Relaxed structures from a DFT study of a 5-layer stack of MoSe2 in AbA BcB CaC AbA BcB stacking; sites lettered from the bottom, anions in capitals

They can include metastable forms, forms that only their symmetry keeps from distorting, and reference structures, such as a clean host or a free molecule. Many lattices were held, and may come from another functional.

A free-standing sheet (5 Mo and 10 Se atoms), relaxed in r2SCAN+rVV10:
15
Lattice="2.8598 -1.6511 0 2.8598 1.6511 0 0 0 44" pbc="T T F"
Se 0 0 7.2
Mo 1.907 0 8.861
Se 0 0 10.523
Se 1.907 0 13.773
Mo 3.813 0 15.433
Se 1.907 0 17.095
Se 3.813 0 20.339
Mo 0 0 21.999
Se 3.813 0 23.661
Se 0 0 26.906
Mo 1.907 0 28.566
Se 0 0 30.228
Se 1.907 0 33.478
Mo 3.813 0 35.139
Se 1.907 0 36.8

A free-standing sheet (5 Mo and 10 Se atoms), relaxed in rev-vdW-DF2:
15
Lattice="2.8525 -1.6469 0 2.8525 1.6469 0 0 0 44" pbc="T T F"
Se 0 0 7.292
Mo 1.902 0 8.97
Se 0 0 10.651
Se 1.902 0 13.805
Mo 3.803 0 15.484
Se 1.902 0 17.165
Se 3.803 0 20.32
Mo 0 0 21.999
Se 3.803 0 23.681
Se 0 0 26.835
Mo 1.902 0 28.514
Se 0 0 30.196
Se 1.902 0 33.35
Mo 3.803 0 35.03
Se 1.902 0 36.708

A free-standing sheet (5 Mo and 10 Se atoms), relaxed in optB86b-vdW:
15
Lattice="2.8502 -1.6456 0 2.8502 1.6456 0 0 0 44" pbc="T T F"
Se 0 0 7.263
Mo 1.9 0 8.942
Se 0 0 10.623
Se 1.9 0 13.791
Mo 3.8 0 15.47
Se 1.9 0 17.152
Se 3.8 0 20.32
Mo 0 0 21.999
Se 3.8 0 23.681
Se 0 0 26.849
Mo 1.9 0 28.528
Se 0 0 30.21
Se 1.9 0 33.378
Mo 3.8 0 35.058
Se 1.9 0 36.737

A free-standing sheet (5 Mo and 10 Se atoms), relaxed in LDA:
15
Lattice="2.8095 -1.6221 0 2.8095 1.6221 0 0 0 44" pbc="T T F"
Se 0 0 7.596
Mo 1.873 0 9.257
Se 0 0 10.922
Se 1.873 0 13.961
Mo 3.746 0 15.624
Se 1.873 0 17.29
Se 3.746 0 20.336
Mo 0 0 21.999
Se 3.746 0 23.665
Se 0 0 26.711
Mo 1.873 0 28.374
Se 0 0 30.039
Se 1.873 0 33.079
Mo 3.746 0 34.742
Se 1.873 0 36.404
